Relaxed structures from a DFT study of Ir(PF3)3 adsorbed on Al/Ir-terminated IrAl(110)

They can include metastable forms and reference structures, such as a clean host or a free molecule. Learned potentials proposed many of the starting structures, and made any amorphous part.

A slab (Al56F9Ir57P3), relaxed in rev-vdW-DF2 with the first 56 atoms held:
125
Lattice="14.7277 0 0 -4.9092 12.1497 0 0 0 25" pbc="T T F"
Al 3.682 0 6
Al 11.046 0 6
Ir 1.227 0.868 6
Ir 8.591 0.868 6
Al 6.137 1.736 6
Al 13.5 1.736 6
Ir 3.682 2.603 6
Ir 11.046 2.603 6
Al 1.227 3.471 6
Al 8.591 3.471 6
Ir -1.227 4.339 6
Ir 6.137 4.339 6
Al 3.682 5.207 6
Al 11.046 5.207 6
Ir 1.227 6.075 6
Ir 8.591 6.075 6
Al -1.227 6.943 6
Al 6.137 6.943 6
Ir 3.682 7.811 6
Ir 11.046 7.811 6
Al 1.227 8.678 6
Al 8.591 8.678 6
Ir -1.227 9.546 6
Ir 6.137 9.546 6
Al -3.682 10.414 6
Al 3.682 10.414 6
Ir 1.227 11.282 6
Ir 8.591 11.282 6
Al 0 0 8.126
Al 7.364 0 8.126
Ir 4.909 0.868 8.126
Ir 12.273 0.868 8.126
Al 2.455 1.736 8.126
Al 9.819 1.736 8.126
Ir 0 2.603 8.126
Ir 7.364 2.603 8.126
Al 4.909 3.471 8.126
Al 12.273 3.471 8.126
Ir 2.455 4.339 8.126
Ir 9.819 4.339 8.126
Al 0 5.207 8.126
Al 7.364 5.207 8.126
Ir -2.455 6.075 8.126
Ir 4.909 6.075 8.126
Al 2.455 6.943 8.126
Al 9.819 6.943 8.126
Ir 0 7.811 8.126
Ir 7.364 7.811 8.126
Al -2.455 8.678 8.126
Al 4.909 8.678 8.126
Ir 2.455 9.546 8.126
Ir 9.819 9.546 8.126
Al 0 10.414 8.126
Al 7.364 10.414 8.126
Ir -2.455 11.282 8.126
Ir 4.909 11.282 8.126
Ir 1.227 0.867 10.196
Ir 8.595 0.863 10.194
Ir 3.68 2.607 10.194
Ir 11.048 2.601 10.197
Ir 6.136 4.337 10.193
Ir -1.242 4.359 10.215
Ir 1.224 6.076 10.194
Ir 8.594 6.073 10.203
Ir 3.683 7.809 10.194
Ir 11.048 7.807 10.21
Ir -1.228 9.545 10.203
Ir 6.142 9.543 10.194
Ir 1.23 11.282 10.193
Ir 8.603 11.267 10.209
Al 3.693 0.011 10.258
Al 6.138 1.735 10.26
Al 13.501 1.735 10.265
Al 1.224 3.473 10.266
Al 8.581 3.458 10.257
Al 3.677 5.207 10.262
Al 11.045 5.207 10.284
Al -1.228 6.944 10.284
Al 6.126 6.935 10.257
Al 1.24 8.685 10.256
Al 8.596 8.679 10.281
Al -3.685 10.411 10.281
Al 3.687 10.412 10.263
Al 6.141 12.146 10.267
Ir 4.927 0.885 12.27
Ir 12.273 0.864 12.272
Ir 0.005 2.601 12.27
Ir 7.35 2.583 12.272
Ir 2.456 4.343 12.271
Ir 9.787 4.285 12.254
Ir -2.444 6.06 12.324
Ir 4.895 6.061 12.269
Ir 0.056 7.825 12.255
Ir 7.321 7.795 12.255
Ir 9.819 9.544 12.31
Ir 2.472 9.555 12.271
Ir -2.427 11.322 12.253
Ir 4.911 11.271 12.271
Al 9.806 1.703 12.519
Al 2.47 1.76 12.514
Al 4.906 3.471 12.531
Al 12.273 3.46 12.484
Al 0.011 5.207 12.485
Al 7.327 5.173 12.49
Al 2.477 6.946 12.525
Al 9.752 6.883 12.451
Al -2.379 8.724 12.452
Al 4.893 8.669 12.52
Al 0.039 10.445 12.49
Al 7.366 10.408 12.488
Al -4.909 12.147 12.488
Al 2.462 12.146 12.531
Ir 11.043 7.814 14.455
F 11.784 4.673 15.395
F -0.968 6.068 15.392
P 12.185 6.202 15.451
F 7.969 8.607 15.49
F -3.407 10.981 15.477
F 8.291 6.24 15.566
P 9.15 7.568 15.605
P -2.827 9.52 15.604
F -1.287 9.882 15.573
F 12.106 6.317 17.031
F 9.317 7.634 17.171
F -2.956 9.393 17.171

A slab (Al56F9Ir57P3), relaxed in rev-vdW-DF2 with the first 56 atoms held:
125
Lattice="14.7277 0 0 -4.9092 12.1497 0 0 0 25" pbc="T T F"
Al 3.682 0 6
Al 11.046 0 6
Ir 1.227 0.868 6
Ir 8.591 0.868 6
Al 6.137 1.736 6
Al 13.5 1.736 6
Ir 3.682 2.603 6
Ir 11.046 2.603 6
Al 1.227 3.471 6
Al 8.591 3.471 6
Ir -1.227 4.339 6
Ir 6.137 4.339 6
Al 3.682 5.207 6
Al 11.046 5.207 6
Ir 1.227 6.075 6
Ir 8.591 6.075 6
Al -1.227 6.943 6
Al 6.137 6.943 6
Ir 3.682 7.811 6
Ir 11.046 7.811 6
Al 1.227 8.678 6
Al 8.591 8.678 6
Ir -1.227 9.546 6
Ir 6.137 9.546 6
Al -3.682 10.414 6
Al 3.682 10.414 6
Ir 1.227 11.282 6
Ir 8.591 11.282 6
Al 0 0 8.126
Al 7.364 0 8.126
Ir 4.909 0.868 8.126
Ir 12.273 0.868 8.126
Al 2.455 1.736 8.126
Al 9.819 1.736 8.126
Ir 0 2.603 8.126
Ir 7.364 2.603 8.126
Al 4.909 3.471 8.126
Al 12.273 3.471 8.126
Ir 2.455 4.339 8.126
Ir 9.819 4.339 8.126
Al 0 5.207 8.126
Al 7.364 5.207 8.126
Ir -2.455 6.075 8.126
Ir 4.909 6.075 8.126
Al 2.455 6.943 8.126
Al 9.819 6.943 8.126
Ir 0 7.811 8.126
Ir 7.364 7.811 8.126
Al -2.455 8.678 8.126
Al 4.909 8.678 8.126
Ir 2.455 9.546 8.126
Ir 9.819 9.546 8.126
Al 0 10.414 8.126
Al 7.364 10.414 8.126
Ir -2.455 11.282 8.126
Ir 4.909 11.282 8.126
Ir 1.23 0.865 10.197
Ir 8.59 0.871 10.194
Ir 3.667 2.623 10.215
Ir 11.045 2.602 10.193
Ir -1.224 4.337 10.203
Ir 6.133 4.34 10.194
Ir 1.23 6.071 10.21
Ir 8.592 6.074 10.194
Ir 3.681 7.81 10.203
Ir 11.051 7.807 10.194
Ir -1.215 9.531 10.209
Ir 6.139 9.546 10.193
Ir 1.227 11.281 10.196
Ir 8.595 11.277 10.194
Al 3.683 -0.001 10.265
Al 11.047 -0.001 10.26
Al 6.134 1.737 10.266
Al 13.49 1.722 10.256
Al 1.227 3.47 10.284
Al 8.587 3.471 10.262
Al 3.681 5.208 10.284
Al 11.036 5.199 10.256
Al -1.222 6.943 10.281
Al 6.15 6.949 10.256
Al 1.225 8.675 10.281
Al 8.597 8.676 10.263
Al -3.678 10.41 10.267
Al 3.693 10.425 10.258
Ir 12.26 0.847 12.272
Ir 4.914 0.865 12.27
Ir -0.031 2.55 12.254
Ir 7.365 2.607 12.271
Ir 2.466 4.323 12.324
Ir 9.805 4.325 12.269
Ir 4.965 6.089 12.255
Ir 12.23 6.059 12.255
Ir 0.002 7.808 12.31
Ir 7.381 7.819 12.271
Ir 9.821 9.535 12.271
Ir 2.483 9.586 12.254
Ir -2.454 11.277 12.272
Ir 4.927 11.299 12.27
Al 7.38 0.023 12.514
Al 2.455 1.724 12.483
Al 9.816 1.735 12.531
Al 12.236 3.437 12.491
Al 4.921 3.47 12.485
Al -0.067 5.147 12.452
Al 7.386 5.21 12.525
Al 9.802 6.933 12.52
Al 2.53 6.988 12.451
Al -2.453 8.672 12.489
Al 4.948 8.709 12.489
Al 0.001 10.41 12.488
Al 7.372 10.41 12.531
Al 9.806 12.117 12.519
Ir 1.228 6.074 14.455
F 1.959 2.928 15.388
F 3.936 4.319 15.395
P 2.361 4.456 15.449
F -1.832 6.9 15.502
F 1.536 9.241 15.474
F -1.544 4.528 15.559
P -0.666 5.844 15.607
P 2.099 7.773 15.604
F 3.644 8.118 15.577
F 2.278 4.566 17.029
F -0.495 5.894 17.174
F 1.965 7.65 17.17

A slab (Al56F9Ir57P3), relaxed in rev-vdW-DF2 with the first 56 atoms held:
125
Lattice="14.7277 0 0 -4.9092 12.1497 0 0 0 25" pbc="T T F"
Al 3.682 0 6
Al 11.046 0 6
Ir 1.227 0.868 6
Ir 8.591 0.868 6
Al 6.137 1.736 6
Al 13.5 1.736 6
Ir 3.682 2.603 6
Ir 11.046 2.603 6
Al 1.227 3.471 6
Al 8.591 3.471 6
Ir -1.227 4.339 6
Ir 6.137 4.339 6
Al 3.682 5.207 6
Al 11.046 5.207 6
Ir 1.227 6.075 6
Ir 8.591 6.075 6
Al -1.227 6.943 6
Al 6.137 6.943 6
Ir 3.682 7.811 6
Ir 11.046 7.811 6
Al 1.227 8.678 6
Al 8.591 8.678 6
Ir -1.227 9.546 6
Ir 6.137 9.546 6
Al -3.682 10.414 6
Al 3.682 10.414 6
Ir 1.227 11.282 6
Ir 8.591 11.282 6
Al 0 0 8.126
Al 7.364 0 8.126
Ir 4.909 0.868 8.126
Ir 12.273 0.868 8.126
Al 2.455 1.736 8.126
Al 9.819 1.736 8.126
Ir 0 2.603 8.126
Ir 7.364 2.603 8.126
Al 4.909 3.471 8.126
Al 12.273 3.471 8.126
Ir 2.455 4.339 8.126
Ir 9.819 4.339 8.126
Al 0 5.207 8.126
Al 7.364 5.207 8.126
Ir -2.455 6.075 8.126
Ir 4.909 6.075 8.126
Al 2.455 6.943 8.126
Al 9.819 6.943 8.126
Ir 0 7.811 8.126
Ir 7.364 7.811 8.126
Al -2.455 8.678 8.126
Al 4.909 8.678 8.126
Ir 2.455 9.546 8.126
Ir 9.819 9.546 8.126
Al 0 10.414 8.126
Al 7.364 10.414 8.126
Ir -2.455 11.282 8.126
Ir 4.909 11.282 8.126
Ir 1.222 0.871 10.195
Ir 8.592 0.869 10.202
Ir 3.681 2.605 10.194
Ir 11.043 2.607 10.21
Ir -1.23 4.342 10.202
Ir 6.14 4.338 10.194
Ir 1.228 6.077 10.193
Ir 8.606 6.055 10.215
Ir 3.684 7.807 10.194
Ir 11.043 7.813 10.197
Ir 6.137 9.547 10.196
Ir -1.231 9.551 10.194
Ir 1.225 11.282 10.194
Ir 8.579 11.297 10.209
Al 3.676 0.002 10.263
Al 11.049 0.003 10.282
Al 6.124 1.729 10.256
Al 13.496 1.735 10.281
Al 1.238 3.479 10.257
Al 8.593 3.47 10.284
Al 3.686 5.207 10.262
Al 11.047 5.208 10.284
Al 6.14 6.941 10.266
Al -1.217 6.957 10.257
Al 1.226 8.679 10.26
Al 8.59 8.679 10.265
Al -3.686 10.418 10.267
Al 3.671 10.403 10.258
Ir 4.892 0.859 12.272
Ir 12.273 0.871 12.31
Ir 0.042 2.619 12.255
Ir 7.308 2.588 12.255
Ir 2.469 4.353 12.269
Ir 9.808 4.354 12.324
Ir -2.424 6.129 12.254
Ir 4.908 6.071 12.271
Ir 0.013 7.831 12.272
Ir 7.359 7.813 12.271
Ir 2.437 9.53 12.27
Ir 9.818 9.55 12.272
Ir 4.881 11.241 12.253
Ir -2.456 11.293 12.271
Al 12.339 3.53 12.449
Al -0.002 0.005 12.489
Al 2.471 1.745 12.52
Al 9.742 1.689 12.455
Al 4.887 3.468 12.525
Al 0.037 5.241 12.49
Al 7.353 5.208 12.484
Al 2.458 6.944 12.53
Al 9.818 6.954 12.485
Al -2.442 8.711 12.519
Al 4.894 8.654 12.515
Al -0.007 10.418 12.531
Al 7.363 10.417 12.488
Al 2.416 12.119 12.491
Ir 11.049 2.604 14.455
F 8.312 4.32 15.384
F 10.273 5.734 15.402
F -0.592 1.853 15.49
P 9.888 4.201 15.45
F 5.914 11.585 15.484
F 8.687 0.5 15.576
P 10.22 0.887 15.607
P 12.941 2.877 15.603
F -0.945 4.217 15.562
F 9.96 4.082 17.03
F 10.347 1.018 17.174
F 12.776 2.812 17.17

A slab (Al56F9Ir57P3), relaxed in rev-vdW-DF2 with the first 56 atoms held:
125
Lattice="14.7277 0 0 -4.9092 12.1497 0 0 0 25" pbc="T T F"
Al 3.682 0 6
Al 11.046 0 6
Ir 1.227 0.868 6
Ir 8.591 0.868 6
Al 6.137 1.736 6
Al 13.5 1.736 6
Ir 3.682 2.603 6
Ir 11.046 2.603 6
Al 1.227 3.471 6
Al 8.591 3.471 6
Ir -1.227 4.339 6
Ir 6.137 4.339 6
Al 3.682 5.207 6
Al 11.046 5.207 6
Ir 1.227 6.075 6
Ir 8.591 6.075 6
Al -1.227 6.943 6
Al 6.137 6.943 6
Ir 3.682 7.811 6
Ir 11.046 7.811 6
Al 1.227 8.678 6
Al 8.591 8.678 6
Ir -1.227 9.546 6
Ir 6.137 9.546 6
Al -3.682 10.414 6
Al 3.682 10.414 6
Ir 1.227 11.282 6
Ir 8.591 11.282 6
Al 0 0 8.126
Al 7.364 0 8.126
Ir 4.909 0.868 8.126
Ir 12.273 0.868 8.126
Al 2.455 1.736 8.126
Al 9.819 1.736 8.126
Ir 0 2.603 8.126
Ir 7.364 2.603 8.126
Al 4.909 3.471 8.126
Al 12.273 3.471 8.126
Ir 2.455 4.339 8.126
Ir 9.819 4.339 8.126
Al 0 5.207 8.126
Al 7.364 5.207 8.126
Ir -2.455 6.075 8.126
Ir 4.909 6.075 8.126
Al 2.455 6.943 8.126
Al 9.819 6.943 8.126
Ir 0 7.811 8.126
Ir 7.364 7.811 8.126
Al -2.455 8.678 8.126
Al 4.909 8.678 8.126
Ir 2.455 9.546 8.126
Ir 9.819 9.546 8.126
Al 0 10.414 8.126
Al 7.364 10.414 8.126
Ir -2.455 11.282 8.126
Ir 4.909 11.282 8.126
Ir 1.225 0.87 10.197
Ir 8.593 0.865 10.194
Ir 3.678 2.609 10.194
Ir 11.046 2.605 10.196
Ir 6.134 4.339 10.193
Ir -1.239 4.354 10.209
Ir 1.222 6.078 10.194
Ir 8.592 6.076 10.202
Ir 3.681 7.812 10.194
Ir 11.043 7.814 10.209
Ir -1.231 9.548 10.203
Ir 6.14 9.546 10.194
Ir 1.228 11.284 10.193
Ir 8.606 11.263 10.215
Al 3.692 0.014 10.257
Al 11.049 -0.001 10.266
Al 6.135 1.736 10.259
Al 13.499 1.737 10.265
Al 1.223 3.475 10.267
Al 8.58 3.461 10.258
Al 3.676 5.21 10.263
Al 11.049 5.21 10.281
Al -1.232 6.942 10.281
Al 6.123 6.936 10.256
Al 1.237 8.686 10.257
Al 8.592 8.677 10.284
Al -3.681 10.415 10.284
Al 3.686 10.414 10.262
Ir 4.923 0.889 12.272
Ir 12.268 0.871 12.27
Ir 0 2.608 12.272
Ir 7.346 2.587 12.27
Ir 9.791 4.299 12.254
Ir 2.452 4.351 12.271
Ir -2.456 6.077 12.31
Ir 4.892 6.066 12.271
Ir 0.043 7.827 12.255
Ir 7.308 7.796 12.255
Ir 2.469 9.56 12.269
Ir 9.808 9.562 12.324
Ir -2.423 11.336 12.254
Ir 4.908 11.278 12.271
Al 9.743 6.897 12.45
Al -0.001 0.012 12.483
Al 7.367 0.001 12.531
Al 9.802 1.712 12.514
Al 2.467 1.768 12.519
Al 4.901 3.475 12.531
Al 12.273 3.475 12.487
Al -0.002 5.213 12.489
Al 7.325 5.176 12.489
Al 2.471 6.952 12.52
Al -2.388 8.738 12.453
Al 4.887 8.675 12.525
Al 0.037 10.448 12.491
Al 7.353 10.415 12.485
Ir 11.045 7.808 14.455
P 9.913 9.427 15.449
F 8.339 9.568 15.393
F -4.407 10.954 15.39
F 10.732 4.639 15.468
F -0.616 6.99 15.493
F 8.627 5.766 15.576
P 10.172 6.108 15.602
P -1.789 8.039 15.607
F -0.92 9.36 15.568
F 9.994 9.314 17.029
F 10.309 6.228 17.168
F -1.958 7.974 17.173
